Relaxed structures from a DFT study of these cases:
- N on O's site with added H near the interface of amorphous SiO2 on amorphous InGaZnO4 (model 2)
- N on O's site near the interface of amorphous SiO2 on amorphous InGaZnO4 (model 2)

They can include metastable forms and reference structures, such as a clean host or a free molecule. Learned potentials proposed many of the starting structures, and made any amorphous part.

A periodic cell (Ga20In20NO149Si35Zn20, charge +2, net moment 1 μB), relaxed in HSE06:
245
Lattice="11 0 0 0 11 0 0 0 26.7144" pbc="T T T"
In 0.007 8.989 0.042
O 6.986 1.406 0.139
In 8.4 5.723 0.108
O 3.517 8.992 0.116
Zn 9.041 1.103 0.212
Zn 10.747 3.47 0.597
O 7.241 3.898 0.558
O 6.725 6.86 0.761
Zn 5.892 0.099 0.905
O 6.792 9.414 0.923
O 9.762 10.49 0.979
Ga 2.567 10.456 1.092
Zn 2.693 7.499 1.211
O 9.771 7.764 1.281
Zn 2.39 2.502 1.726
O 9.565 2.353 1.786
O 3.991 6.21 1.76
O 1.49 9.107 1.823
O 4.262 10.939 1.791
O 1.046 4.014 2.01
O 9.1 5.279 2.085
O 1.674 0.788 2.152
In 8.513 9.154 2.226
Zn 10.747 6.523 2.34
Zn 10.598 0.657 2.411
In 7.926 3.38 2.568
In 5.764 6.608 2.618
O 1.517 6.774 2.993
O 3.496 3.253 3.07
In 2.869 5.194 3.203
O 6.65 1.947 3.358
O 7.498 7.58 3.464
Ga 4.605 10.177 3.458
O 8.967 10.701 3.526
Ga 1.701 8.533 3.635
In 0.084 3.492 3.75
O 6.792 5.02 3.665
Ga 8.533 5.931 3.808
O 3.587 8.673 3.78
O 6.389 10.104 3.823
Zn 4.862 2.31 4.018
Zn 1.96 0.736 4.239
O 0.187 1.537 4.228
Ga 7.418 0.587 4.365
O 9.191 3.994 4.361
O 10.091 6.693 4.413
O 3.913 0.537 4.493
O 4.467 6.173 4.504
O 1 9.908 4.663
O 1.558 4.562 5.069
Zn 10.128 10.98 5.12
Zn 6.952 8.612 5.154
Ga 5.808 5.087 5.349
Ga 3.763 7.623 5.53
O 8.657 1.246 5.606
O 4.659 3.564 5.631
O 1.836 7.685 5.639
Ga 2.823 3.51 6.04
In 0.323 6.229 6.021
O 5.069 8.913 6.04
O 6.194 0.91 6.244
O 2.382 1.717 6.213
O 6.709 6.706 6.189
O 8.379 9.487 6.176
In 9.037 3.147 6.33
O 7.127 4.211 6.439
Ga 1.181 9.393 6.521
In 4.374 10.971 6.493
O 0.01 10.86 6.907
O 9.656 5.222 7
Zn 7.869 0.309 7.237
Zn 6.152 2.657 7.216
O 3.985 6.625 7.194
Ga 0.907 1.392 7.319
O 10.876 2.896 7.334
Ga 7.863 5.781 7.308
O 2.767 9.855 7.323
Zn 5.604 7.672 7.56
Ga 9.213 8.842 7.634
O 0.02 8.338 7.676
O 2.799 3.966 7.816
O 8.036 2.197 8.081
O 1.103 6.053 8.311
Ga 2.95 5.727 8.371
O 8.568 7.283 8.362
Zn 10.977 4.444 8.456
O 4.523 0.606 8.599
Zn 3.356 2.356 8.78
O 8.42 10.082 8.829
O 1.693 1.264 8.987
O 5.48 3.126 8.984
O 7.064 5.483 9.052
O 5.476 8.712 9.108
In 3.634 9.734 9.211
Ga 0.67 7.688 9.403
Ga 8.631 2.655 9.722
O 2.54 7.891 9.809
O 9.438 4.384 9.95
Ga 5.621 4.715 9.877
Ga 8.684 6.172 9.872
O 10.045 1.55 10.041
O 3.876 5.494 10.024
Zn 9.812 10.656 10.108
In 7.073 9.123 10.283
In 5.379 1.465 10.378
Ga 0.793 2.018 10.36
O 0.161 9.272 10.486
O 1.233 3.825 10.566
O 10.507 6.715 10.643
O 3.672 2.566 10.749
O 7.434 2.179 11.087
O 7.931 7.298 11.146
O 3.432 10.546 11.105
Ga 3.492 7.229 11.321
O 6.052 10.719 11.345
Ga 2.952 4.124 11.375
Zn 10.849 4.859 11.408
O 8.652 9.91 11.607
O 5.919 4.847 11.706
In 1.548 10.107 11.811
O 0.856 1.113 11.938
O 5.187 7.899 11.913
In 9.663 8.145 12.236
O 2.669 5.849 12.306
In 7.568 0.486 12.55
Zn 7.066 3.534 12.548
O 2.7 8.429 12.629
In 6.655 6.555 12.694
In 4.481 9.769 12.761
O 2.96 3.47 13.167
O 10.691 3.805 13.171
O 8.242 4.944 13.263
O 6.197 2.078 13.429
O 10.502 6.356 13.484
Zn 1.359 7.173 13.481
O 0.255 9.05 13.459
In 1.376 2.131 13.578
Si 9.759 4.941 13.842
O 8.068 7.835 13.751
O 2.175 10.857 13.845
O 8.844 0.735 14.054
In 3.478 5.12 14.218
O 5.683 10.727 14.187
O 5.342 6.177 14.421
Si 1.056 9.971 14.597
Si 5.658 1.271 14.723
O 4.178 1.662 15.239
O 2.231 6.518 15.18
O 0.03 0.002 15.264
Si 9.422 0.006 15.337
Si 8.189 8.107 15.336
O 1.661 2.679 15.464
O 8.807 3.355 15.605
O 4.155 8.222 15.619
O 8.854 9.525 15.613
N 9.432 4.516 15.673
O 1.619 8.995 15.741
Si 5.36 7.15 15.752
O 6.684 1.696 15.947
O 6.708 7.97 15.954
Si 3.105 2.505 16.094
O 9.088 6.992 16.109
Si 2.646 7.819 16.092
O 3.807 4.047 16.199
O 9.103 0.905 16.645
Si 8.079 2.108 16.613
O 5.081 6.174 16.999
Si 9.227 5.745 17.094
Si 4.54 4.752 17.508
O 2.959 1.94 17.568
O 2.659 7.565 17.66
O 7.9 5.27 17.844
O 5.756 3.842 18.004
O 8.032 2.693 18.088
O 10.386 5.988 18.158
O 0.645 0.756 18.415
Si 7.239 3.989 18.615
O 3.517 4.895 18.712
Si 1.909 1.744 18.771
Si 2.515 7.912 19.233
O 1.315 3.162 19.26
O 9.83 9.728 19.262
O 2.921 9.437 19.516
Si 10.789 0.019 19.593
O 1.011 7.485 19.608
Si 10.767 6.479 19.697
O 2.85 1.065 19.895
O 7.327 4.046 20.197
Si 3.68 5.445 20.244
O 3.485 7.032 20.156
O 9.839 1.091 20.363
O 9.611 7.373 20.395
O 0.069 5.112 20.508
Si 2.514 10.626 20.545
Si 9.234 8.944 20.599
Si 1.178 3.931 20.68
O 0.917 10.534 20.658
O 5.145 5.243 20.809
O 7.648 9.002 20.954
O 2.565 4.664 21.09
Si 6.408 4.508 21.462
Si 9.336 0.534 21.809
O 0.89 2.791 21.777
O 9.774 9.924 21.824
O 7.718 0.486 21.892
O 3.174 10.568 21.984
Si 7.194 9.961 22.217
O 5.861 3.227 22.265
O 7.234 5.533 22.345
O 5.604 9.828 22.29
O 9.992 1.435 22.967
Si 4.392 10.59 23.02
Si 0.404 2.201 23.194
O 4.922 1.057 23.424
O 9.563 4.968 23.418
O 8.817 7.388 23.391
Si 5.319 2.595 23.633
Si 8.227 5.886 23.568
O 7.803 9.692 23.703
O 1.361 1.182 24.031
O 3.957 3.317 24.186
O 0.407 3.434 24.214
O 0.921 5.949 24.28
Si 8.852 8.658 24.393
O 3.881 9.855 24.35
Si 10.74 4.856 24.496
O 6.469 2.816 24.762
O 3.207 7.295 24.777
O 10.285 9.175 24.843
O 7.539 5.642 24.973
Si 3.996 8.599 25.346
Si 2.05 6.324 25.375
O 5.574 8.262 25.461
Si 1.217 1.225 25.657
Si 3.469 3.485 25.712
O 8.155 8.179 25.803
O 2.762 4.921 25.907
O 10.219 4.869 26.05
O 10.805 1.788 26.203
O 2.391 2.324 26.249
O 1.548 10.769 26.266
Si 6.371 2.87 26.381
O 1.317 7.102 26.588
Si 6.733 8.194 26.551
O 4.762 3.139 26.674

A periodic cell (Ga20In20NO149Si35Zn20, charge +1), relaxed in HSE06:
245
Lattice="11 0 0 0 11 0 0 0 26.7144" pbc="T T T"
In 0 9.034 0.05
O 6.961 1.412 0.124
In 8.365 5.709 0.067
O 3.519 9.044 0.117
Zn 9.019 1.137 0.196
O 7.229 3.904 0.534
Zn 10.721 3.499 0.607
O 6.731 6.877 0.748
Zn 5.875 0.103 0.902
O 6.802 9.435 0.915
O 9.752 10.539 0.975
Ga 2.554 10.513 1.091
Zn 2.685 7.554 1.213
O 9.786 7.832 1.313
Zn 2.359 2.57 1.718
O 3.994 6.265 1.738
O 9.519 2.381 1.753
O 1.475 9.165 1.813
O 4.244 10.998 1.791
O 1.003 4.068 2.018
O 1.651 0.852 2.14
O 9.073 5.324 2.062
In 8.518 9.212 2.24
Zn 10.747 6.539 2.318
Zn 10.574 0.732 2.41
In 7.918 3.428 2.573
In 5.764 6.661 2.606
O 3.498 3.329 3.021
O 1.519 6.827 2.963
In 2.882 5.265 3.212
O 6.626 2.018 3.374
O 7.492 7.64 3.464
Ga 4.581 10.256 3.47
O 8.955 10.779 3.526
Ga 1.662 8.588 3.631
O 6.786 5.078 3.66
In 0.108 3.593 3.811
Ga 8.526 5.982 3.798
O 3.554 8.754 3.756
O 6.372 10.178 3.798
Zn 4.833 2.396 4.023
Zn 1.937 0.798 4.224
O 0.183 1.621 4.23
Ga 7.396 0.653 4.37
O 9.179 4.037 4.353
O 10.097 6.714 4.401
O 3.878 0.62 4.492
O 4.476 6.262 4.46
O 0.96 9.988 4.64
Zn 10.117 0.073 5.131
O 1.563 4.641 5.091
Zn 6.917 8.681 5.142
Ga 5.785 5.16 5.345
Ga 3.742 7.717 5.483
O 8.631 1.305 5.618
O 4.617 3.658 5.616
O 1.808 7.77 5.587
O 5.046 9.008 6.007
Ga 2.805 3.608 6.113
In 0.285 6.338 6.076
O 6.684 6.754 6.194
O 8.343 9.55 6.157
O 6.164 0.98 6.252
O 2.402 1.799 6.287
In 9.021 3.207 6.339
O 7.099 4.255 6.42
In 4.318 0.082 6.513
Ga 1.147 9.466 6.497
O 0.01 10.941 6.918
O 9.615 5.271 7.006
O 3.949 6.696 7.092
Zn 6.147 2.719 7.229
Zn 7.836 0.367 7.251
O 10.871 2.954 7.326
Ga 7.825 5.815 7.324
O 2.73 9.917 7.308
Ga 0.913 1.456 7.378
Zn 5.556 7.738 7.522
O 10.957 8.354 7.571
Ga 9.149 8.879 7.619
O 2.784 4.1 7.875
O 8.04 2.258 8.099
O 1.05 6.105 8.262
Ga 2.94 5.91 8.375
O 8.507 7.333 8.374
Zn 10.956 4.488 8.466
O 4.472 0.65 8.613
Zn 3.332 2.484 8.845
O 8.371 10.123 8.815
O 5.42 3.169 8.966
O 1.672 1.387 9.061
O 7.123 5.415 9.067
O 5.447 8.731 9.092
In 3.607 9.752 9.201
Ga 0.643 7.758 9.352
O 2.533 7.845 9.645
Ga 8.631 2.702 9.752
Ga 5.612 4.748 9.891
O 4.034 5.745 9.893
Ga 8.685 6.199 9.875
O 9.483 4.418 9.972
O 10.015 1.565 10.124
Zn 9.764 10.665 10.099
In 7.028 9.117 10.302
O 0.227 9.394 10.304
In 5.395 1.488 10.355
Ga 0.752 2.01 10.492
O 10.482 6.81 10.614
O 1.181 3.815 10.748
O 3.726 2.629 10.813
O 7.399 2.217 11.07
O 3.415 10.519 11.1
Ga 3.569 7.148 11.201
O 7.89 7.29 11.152
O 6.041 10.741 11.297
Zn 10.782 4.922 11.501
Ga 2.855 3.962 11.617
O 8.646 9.873 11.597
O 5.883 4.848 11.72
In 1.524 10.074 11.774
O 5.185 7.943 11.944
O 0.914 1.099 12.073
O 2.862 5.725 12.286
In 9.606 8.102 12.283
O 2.582 8.257 12.397
In 7.519 0.471 12.54
Zn 7.05 3.541 12.577
In 6.641 6.55 12.712
In 4.359 9.748 12.823
O 10.531 3.693 13.242
O 8.227 4.98 13.164
O 6.175 2.078 13.432
O 2.762 3.417 13.389
O 10.533 6.218 13.358
Zn 1.369 7.074 13.379
O 0.248 8.977 13.414
In 1.003 2.246 13.751
O 8.096 7.813 13.803
O 2.393 10.493 13.814
O 8.961 0.822 13.863
Si 9.667 4.895 13.938
O 5.724 10.707 14.13
In 3.526 5.102 14.258
O 5.353 6.207 14.429
Si 1.107 9.858 14.539
Si 5.692 1.235 14.731
O 0.124 0.043 15.024
O 2.212 6.497 15.132
Si 9.496 0.122 15.185
O 4.213 1.597 15.27
Si 8.187 8.215 15.372
O 8.83 9.682 15.503
O 1.631 2.479 15.619
O 8.39 3.606 15.575
O 4.098 8.225 15.591
N 9.42 4.643 15.667
Si 5.35 7.199 15.747
O 1.5 8.919 15.785
O 6.759 1.576 15.923
O 6.668 8.077 15.929
Si 3.131 2.435 16.112
Si 2.596 7.782 16.076
O 3.81 4.012 16.182
O 9.086 7.214 16.259
O 9.289 1.121 16.432
Si 8.135 2.233 16.483
Si 9.228 5.787 17.01
O 5.069 6.187 16.969
Si 4.573 4.74 17.475
O 3.075 1.937 17.627
O 2.658 7.522 17.641
O 5.804 3.848 17.942
O 7.939 5.311 17.859
O 8.074 2.675 18.028
O 10.402 6.009 18.105
O 0.704 0.745 18.405
Si 7.3 3.985 18.548
O 3.557 4.88 18.688
Si 1.964 1.741 18.774
O 1.35 3.154 19.248
Si 2.516 7.901 19.207
O 9.839 9.749 19.239
O 2.931 9.43 19.476
Si 10.82 0.022 19.57
Si 10.763 6.485 19.629
O 1.014 7.497 19.594
O 2.864 1.056 19.933
O 7.331 4.013 20.146
O 3.497 7.031 20.127
Si 3.704 5.445 20.211
O 9.884 1.102 20.347
O 9.62 7.385 20.362
O 0.082 5.125 20.462
Si 2.526 10.598 20.531
Si 1.191 3.952 20.648
Si 9.248 8.951 20.571
O 0.929 10.504 20.643
O 5.167 5.258 20.787
O 7.662 9.017 20.939
O 2.583 4.675 21.062
Si 6.437 4.506 21.405
Si 9.363 0.546 21.785
O 0.896 2.828 21.765
O 9.784 9.931 21.805
O 7.744 0.503 21.875
O 3.179 10.499 21.973
O 5.875 3.252 22.247
Si 7.22 9.979 22.202
O 7.275 5.534 22.284
O 5.63 9.853 22.287
O 10.007 1.453 22.949
Si 4.4 10.602 23
Si 0.412 2.233 23.176
O 4.889 1.092 23.366
O 9.577 4.985 23.404
O 8.824 7.402 23.376
Si 8.234 5.896 23.528
Si 5.31 2.621 23.601
O 7.82 9.708 23.692
O 1.365 1.214 24.02
O 3.954 3.349 24.167
O 0.418 3.461 24.206
O 0.921 5.981 24.283
Si 8.863 8.668 24.381
O 3.911 9.898 24.357
Si 10.746 4.881 24.488
O 6.455 2.812 24.744
O 3.201 7.344 24.778
O 10.293 9.185 24.842
O 7.523 5.647 24.923
Si 2.05 6.365 25.375
Si 4 8.64 25.351
O 5.575 8.284 25.466
Si 1.208 1.268 25.645
Si 3.464 3.519 25.692
O 8.162 8.181 25.789
O 2.771 4.961 25.893
O 10.209 4.893 26.038
O 10.793 1.825 26.19
O 2.376 2.372 26.236
O 1.544 10.814 26.258
Si 6.354 2.875 26.362
Si 6.744 8.214 26.545
O 1.314 7.137 26.589
O 4.752 3.163 26.655

A periodic cell (Ga20In20NO149Si35Zn20, net moment 1 μB), relaxed in HSE06:
245
Lattice="11 0 0 0 11 0 0 0 26.7144" pbc="T T T"
In 8.337 5.694 0.049
O 6.949 1.408 0.126
In -0.001 9.046 0.085
O 3.534 9.072 0.131
Zn 9.009 1.151 0.206
O 7.223 3.899 0.528
Zn 10.701 3.519 0.622
O 6.713 6.872 0.735
Zn 5.877 0.105 0.941
O 6.818 9.443 0.913
O 9.746 10.56 0.985
Ga 2.546 10.542 1.109
Zn 2.684 7.585 1.233
O 9.784 7.868 1.358
O 9.493 2.399 1.748
Zn 2.332 2.587 1.73
O 3.979 6.272 1.713
O 4.232 0.033 1.803
O 1.468 9.189 1.812
O 0.976 4.085 2.031
O 9.049 5.336 2.054
O 1.634 0.871 2.156
Zn 10.723 6.54 2.335
In 8.511 9.242 2.272
Zn 10.555 0.759 2.429
In 7.896 3.432 2.592
In 5.742 6.664 2.597
O 1.504 6.845 2.94
O 3.509 3.36 2.975
In 2.862 5.281 3.204
O 6.6 2.029 3.389
O 7.471 7.648 3.453
Ga 4.557 10.278 3.481
O 8.925 10.825 3.536
O 6.759 5.079 3.642
Ga 1.635 8.6 3.637
O 3.532 8.774 3.731
In 0.086 3.634 3.838
Ga 8.497 5.989 3.801
O 6.353 10.202 3.774
Zn 4.8 2.414 4.02
O 0.152 1.656 4.223
Zn 1.908 0.836 4.265
Ga 7.355 0.676 4.423
O 9.15 4.06 4.372
O 4.446 6.278 4.422
O 10.078 6.701 4.405
O 3.856 0.637 4.509
O 0.918 10.019 4.615
Zn 10.085 0.115 5.14
O 1.545 4.667 5.084
Zn 6.881 8.691 5.117
Ga 5.737 5.155 5.326
Ga 3.714 7.731 5.461
O 1.784 7.794 5.543
O 8.617 1.347 5.644
O 4.562 3.676 5.588
O 5.028 9.02 5.977
Ga 2.77 3.643 6.135
In 0.246 6.362 6.107
O 6.636 6.729 6.137
O 8.303 9.572 6.109
O 6.165 0.97 6.25
O 2.342 1.838 6.265
In 9.011 3.248 6.384
O 7.045 4.228 6.401
In 4.311 0.071 6.521
Ga 1.093 9.499 6.462
O 10.995 10.99 6.913
O 3.947 6.7 7.037
O 9.546 5.315 7.08
Zn 7.854 0.388 7.284
Zn 6.155 2.696 7.269
Ga 7.736 5.795 7.316
O 2.694 9.897 7.266
Ga 0.881 1.51 7.398
O 10.857 3.027 7.373
O 10.868 8.343 7.443
Zn 5.551 7.745 7.496
Ga 9.047 8.843 7.58
O 2.803 4.137 7.892
O 8.043 2.279 8.126
O 1.042 6.109 8.163
O 8.222 7.392 8.34
Ga 2.944 5.972 8.364
O 4.408 0.616 8.592
Zn 10.931 4.534 8.594
O 8.364 10.118 8.789
Zn 3.319 2.528 8.876
O 5.391 3.076 8.997
O 1.641 1.474 9.074
O 7.164 5.271 9.058
O 5.418 8.739 9.062
Ga 0.638 7.824 9.227
In 3.543 9.704 9.169
O 2.547 7.749 9.544
Ga 8.597 2.699 9.804
O 4.139 5.765 9.811
Ga 8.686 6.192 9.815
Ga 5.63 4.663 9.902
O 0.474 9.571 10.049
Zn 9.814 10.58 10.032
O 9.478 4.395 10.109
O 9.952 1.514 10.179
O 10.309 7.07 10.244
In 7.025 8.975 10.297
In 5.276 1.351 10.399
Ga 0.683 1.994 10.526
O 3.701 2.64 10.852
O 1.05 3.794 10.872
O 7.342 2.152 11.085
Ga 3.669 7.074 11.141
O 3.47 10.555 11.052
O 7.851 7.144 11.172
O 6.084 10.643 11.294
O 8.706 9.74 11.53
Ga 2.743 3.899 11.68
O 5.896 4.757 11.729
In 1.554 10.1 11.737
Zn 10.577 4.686 11.875
O 5.266 7.862 11.883
O 0.92 1.09 12.096
In 9.633 7.947 12.246
O 2.979 5.671 12.251
O 2.676 8.252 12.275
In 7.614 0.407 12.43
Zn 6.884 3.386 12.644
In 4.372 9.639 12.748
In 6.66 6.42 12.76
O 10.742 6.299 12.855
Zn 1.433 7.047 13.185
O 0.291 9.046 13.3
O 6.177 1.824 13.478
O 2.608 3.415 13.452
O 10.302 3.416 13.507
O 8.057 4.713 13.5
O 8.14 7.569 13.825
O 2.43 10.47 13.784
O 8.95 0.688 13.86
In 0.942 2.121 13.866
O 5.578 10.469 14.176
In 3.453 5.086 14.276
O 5.273 6.209 14.417
Si 9.171 4.067 14.509
Si 1.127 9.847 14.475
Si 5.609 0.98 14.747
O 0.15 0.052 14.985
O 2.171 6.513 15.081
Si 9.514 10.957 15.145
O 4.165 1.529 15.24
O 8.963 9.468 15.339
O 8.336 3.007 15.419
Si 8.171 8.079 15.356
O 4.038 8.223 15.639
O 1.635 2.423 15.712
Si 5.302 7.213 15.721
N 9.938 4.9 15.805
O 6.617 8.102 15.834
O 1.446 8.919 15.75
O 6.606 1.145 16.029
Si 3.154 2.398 16.128
Si 2.524 7.771 16.058
O 3.857 3.975 16.157
O 9.182 0.757 16.498
Si 7.994 1.842 16.48
O 8.919 7.207 16.471
O 5.083 6.196 16.959
Si 9.404 5.829 17.137
Si 4.645 4.719 17.426
O 2.528 7.513 17.635
O 3.157 1.955 17.668
O 5.918 3.867 17.837
O 8.225 5.068 17.942
O 7.981 2.419 17.985
O 10.515 6.213 18.244
O 0.752 0.795 18.43
Si 7.39 3.815 18.513
O 3.651 4.814 18.665
Si 2.026 1.777 18.798
Si 2.584 7.917 19.199
O 1.417 3.191 19.285
O 9.885 9.782 19.29
O 2.996 9.455 19.446
Si 10.868 0.062 19.586
Si 10.869 6.565 19.782
O 1.155 7.531 19.816
O 2.911 1.077 19.963
O 3.672 7.045 19.991
O 7.342 3.828 20.12
Si 3.815 5.457 20.15
O 9.936 1.146 20.369
O 0.149 5.155 20.547
O 9.729 7.453 20.525
Si 2.576 10.602 20.519
Si 9.319 9.012 20.645
O 0.981 10.518 20.64
Si 1.284 4.001 20.68
O 5.275 5.255 20.73
O 2.677 4.753 21.041
O 7.727 9.072 20.989
Si 6.497 4.439 21.361
Si 9.41 0.615 21.814
O 1.018 2.877 21.807
O 7.792 0.555 21.929
O 9.845 10.01 21.866
O 3.224 10.461 21.96
O 7.378 5.455 22.216
Si 7.272 10.026 22.249
O 5.861 3.256 22.25
O 5.683 9.889 22.33
O 10.05 1.553 22.953
Si 4.419 10.609 23.01
Si 0.476 2.287 23.198
O 4.86 1.113 23.366
O 9.631 4.998 23.406
O 8.802 7.4 23.371
Si 8.262 5.871 23.5
Si 5.296 2.635 23.607
O 7.868 9.733 23.736
O 1.387 1.233 24.039
O 3.947 3.372 24.177
O 0.485 3.503 24.242
O 0.941 6.023 24.295
Si 8.88 8.647 24.4
O 3.917 9.914 24.364
Si 10.781 4.912 24.509
O 6.446 2.806 24.745
O 3.225 7.362 24.798
O 7.527 5.608 24.881
O 10.315 9.138 24.864
Si 2.066 6.393 25.395
Si 4.014 8.665 25.369
O 5.593 8.317 25.466
Si 1.207 1.289 25.663
Si 3.46 3.537 25.706
O 8.172 8.141 25.798
O 2.774 4.981 25.907
O 10.214 4.921 26.047
O 10.786 1.846 26.19
O 2.37 2.394 26.253
O 1.544 10.836 26.27
Si 6.346 2.869 26.364
O 1.323 7.162 26.6
Si 6.753 8.22 26.553
O 4.75 3.17 26.657

A periodic cell (Ga20In20NO149Si35Zn20, charge -1), relaxed in HSE06:
245
Lattice="11 0 0 0 11 0 0 0 26.7144" pbc="T T T"
In 8.331 5.68 0.047
O 6.945 1.396 0.129
In 10.998 9.04 0.093
O 3.532 9.073 0.13
Zn 9.008 1.144 0.211
O 7.22 3.887 0.53
Zn 10.696 3.512 0.63
O 6.713 6.865 0.737
O 6.825 9.437 0.915
Zn 5.881 0.098 0.964
O 9.748 10.556 0.991
Ga 2.543 10.542 1.116
Zn 2.684 7.584 1.238
O 9.786 7.87 1.371
O 9.483 2.392 1.746
Zn 2.324 2.584 1.739
O 3.981 6.271 1.712
O 4.231 0.026 1.813
O 1.467 9.186 1.815
O 0.967 4.078 2.039
O 9.043 5.33 2.054
O 1.634 0.868 2.163
Zn 10.718 6.535 2.347
In 8.511 9.241 2.286
Zn 10.552 0.759 2.44
In 7.892 3.424 2.602
In 5.741 6.661 2.602
O 1.507 6.843 2.934
O 3.522 3.365 2.955
In 2.863 5.28 3.211
O 6.593 2.022 3.397
O 7.471 7.643 3.454
Ga 4.554 10.276 3.496
O 8.918 10.832 3.541
O 6.755 5.073 3.642
Ga 1.633 8.594 3.645
O 3.528 8.772 3.733
Ga 8.494 5.98 3.808
O 6.353 10.201 3.776
In 0.084 3.637 3.855
Zn 4.791 2.414 4.025
O 0.144 1.655 4.22
Zn 1.902 0.838 4.294
O 9.143 4.056 4.376
O 4.443 6.279 4.418
O 10.082 6.688 4.403
O 3.856 0.636 4.525
Ga 7.345 0.678 4.451
O 0.913 10.017 4.615
O 1.546 4.669 5.08
Zn 6.886 8.685 5.126
Zn 10.073 0.108 5.151
Ga 5.728 5.15 5.332
Ga 3.711 7.73 5.467
O 1.78 7.79 5.541
O 4.543 3.681 5.576
O 8.622 1.357 5.655
O 5.032 9.018 5.974
Ga 2.76 3.65 6.147
In 0.228 6.364 6.134
O 6.628 6.721 6.124
O 8.321 9.565 6.095
O 6.176 0.964 6.254
O 2.32 1.847 6.255
In 9.016 3.26 6.409
O 7.03 4.218 6.403
In 4.325 0.06 6.537
Ga 1.087 9.501 6.466
O -0.001 10.998 6.912
O 3.952 6.693 7.031
O 9.529 5.322 7.075
Zn 7.875 0.395 7.306
Zn 6.169 2.687 7.302
Ga 7.721 5.792 7.319
O 2.694 9.891 7.261
Ga 0.875 1.519 7.411
O 10.868 3.048 7.39
O 10.86 8.342 7.431
Zn 5.555 7.74 7.505
Ga 9.031 8.835 7.589
O 2.808 4.145 7.9
O 8.05 2.284 8.135
O 1.04 6.102 8.163
O 8.169 7.397 8.328
Ga 2.947 5.989 8.374
O 4.401 0.623 8.594
Zn 10.982 4.513 8.679
O 8.367 10.122 8.781
Zn 3.319 2.534 8.887
O 5.386 3.071 9.015
O 1.642 1.476 9.079
O 7.16 5.258 9.057
O 5.406 8.756 9.054
Ga 0.639 7.838 9.228
In 3.526 9.71 9.181
O 2.544 7.745 9.523
Ga 8.595 2.694 9.825
O 4.167 5.785 9.799
Ga 8.677 6.188 9.813
Ga 5.636 4.654 9.934
O 0.496 9.592 10.043
Zn 9.804 10.562 10.045
O 9.469 4.392 10.116
O 9.956 1.503 10.17
O 10.262 7.124 10.177
In 6.984 8.936 10.343
In 5.253 1.354 10.434
Ga 0.682 1.986 10.54
O 1.024 3.805 10.833
O 3.678 2.651 10.858
O 7.337 2.145 11.089
O 3.468 10.573 11.056
Ga 3.704 7.064 11.151
O 7.849 7.121 11.185
O 6.071 10.639 11.293
O 8.685 9.722 11.518
Ga 2.704 3.902 11.686
O 5.898 4.738 11.75
In 1.553 10.118 11.754
Zn 10.52 4.639 11.934
O 5.303 7.866 11.875
O 0.934 1.112 12.12
O 2.998 5.667 12.239
In 9.623 7.946 12.262
O 2.699 8.254 12.252
In 7.594 0.398 12.438
Zn 6.935 3.383 12.692
O 10.797 6.329 12.721
In 6.711 6.382 12.806
In 4.367 9.627 12.757
Zn 1.446 7.058 13.186
O 0.303 9.052 13.299
O 6.151 1.81 13.452
O 2.55 3.436 13.456
O 10.249 3.408 13.505
O 8.087 4.75 13.451
O 8.992 0.641 13.801
O 2.445 10.445 13.791
In 0.868 2.163 13.906
O 8.175 7.58 13.859
O 5.579 10.464 14.166
In 3.447 5.086 14.273
O 5.255 6.227 14.406
Si 1.13 9.851 14.484
Si 9.177 4.146 14.589
Si 5.605 0.974 14.741
O 0.16 0.062 14.984
O 2.181 6.532 15.06
Si 9.517 10.964 15.132
O 4.161 1.531 15.225
O 8.19 3 15.273
Si 8.183 8.082 15.407
O 8.97 9.484 15.371
O 4.023 8.249 15.63
O 1.643 2.41 15.73
N 9.94 4.99 15.746
Si 5.291 7.242 15.704
O 6.593 8.144 15.786
O 1.432 8.925 15.763
O 6.595 1.122 16.024
Si 3.163 2.399 16.125
O 3.866 3.978 16.149
Si 2.516 7.777 16.054
O 9.187 0.831 16.439
Si 7.973 1.896 16.413
O 8.827 7.261 16.602
O 5.059 6.225 16.942
Si 9.443 5.811 17.057
Si 4.66 4.739 17.41
O 2.532 7.513 17.631
O 3.182 1.954 17.668
O 5.947 3.914 17.813
O 7.993 2.469 17.922
O 8.266 5.132 18.015
O 10.562 6.226 18.198
O 0.77 0.791 18.424
Si 7.43 3.864 18.485
O 3.669 4.811 18.657
Si 2.044 1.777 18.788
Si 2.584 7.91 19.194
O 1.43 3.183 19.283
O 9.894 9.79 19.278
O 3.001 9.449 19.445
Si 10.879 0.065 19.576
Si 10.87 6.56 19.728
O 1.163 7.527 19.824
O 2.924 1.073 19.959
O 3.682 7.043 19.983
O 7.326 3.796 20.102
Si 3.823 5.454 20.14
O 9.947 1.146 20.365
O 0.148 5.157 20.527
O 9.737 7.45 20.5
Si 2.583 10.599 20.511
Si 9.327 9.003 20.621
O 0.988 10.524 20.641
Si 1.282 4.009 20.664
O 5.272 5.25 20.747
O 2.678 4.756 21.03
O 7.735 9.069 20.979
Si 6.502 4.418 21.341
Si 9.421 0.606 21.805
O 1.019 2.891 21.806
O 7.803 0.548 21.931
O 9.848 10 21.853
O 3.233 10.458 21.955
O 5.866 3.241 22.248
O 7.386 5.426 22.212
Si 7.286 10.018 22.241
O 5.696 9.886 22.329
O 10.061 1.542 22.948
Si 4.426 10.601 23.004
Si 0.483 2.286 23.189
O 4.862 1.104 23.376
O 9.634 4.979 23.411
O 8.805 7.379 23.374
Si 8.262 5.849 23.494
Si 5.3 2.628 23.604
O 7.876 9.716 23.73
O 1.392 1.23 24.037
O 3.951 3.365 24.177
O 0.49 3.493 24.248
O 0.942 6.014 24.302
Si 8.883 8.629 24.398
O 3.921 9.9 24.356
Si 10.784 4.901 24.512
O 6.447 2.796 24.746
O 3.228 7.355 24.803
O 7.527 5.59 24.878
O 10.318 9.119 24.869
Si 2.068 6.386 25.399
Si 4.016 8.66 25.371
O 5.594 8.312 25.472
Si 1.206 1.286 25.66
Si 3.461 3.529 25.705
O 8.173 8.128 25.798
O 2.778 4.974 25.908
O 10.214 4.912 26.05
O 10.785 1.84 26.191
O 2.369 2.39 26.252
O 1.544 10.835 26.272
Si 6.345 2.857 26.364
O 1.325 7.157 26.603
Si 6.757 8.214 26.557
O 4.749 3.159 26.656
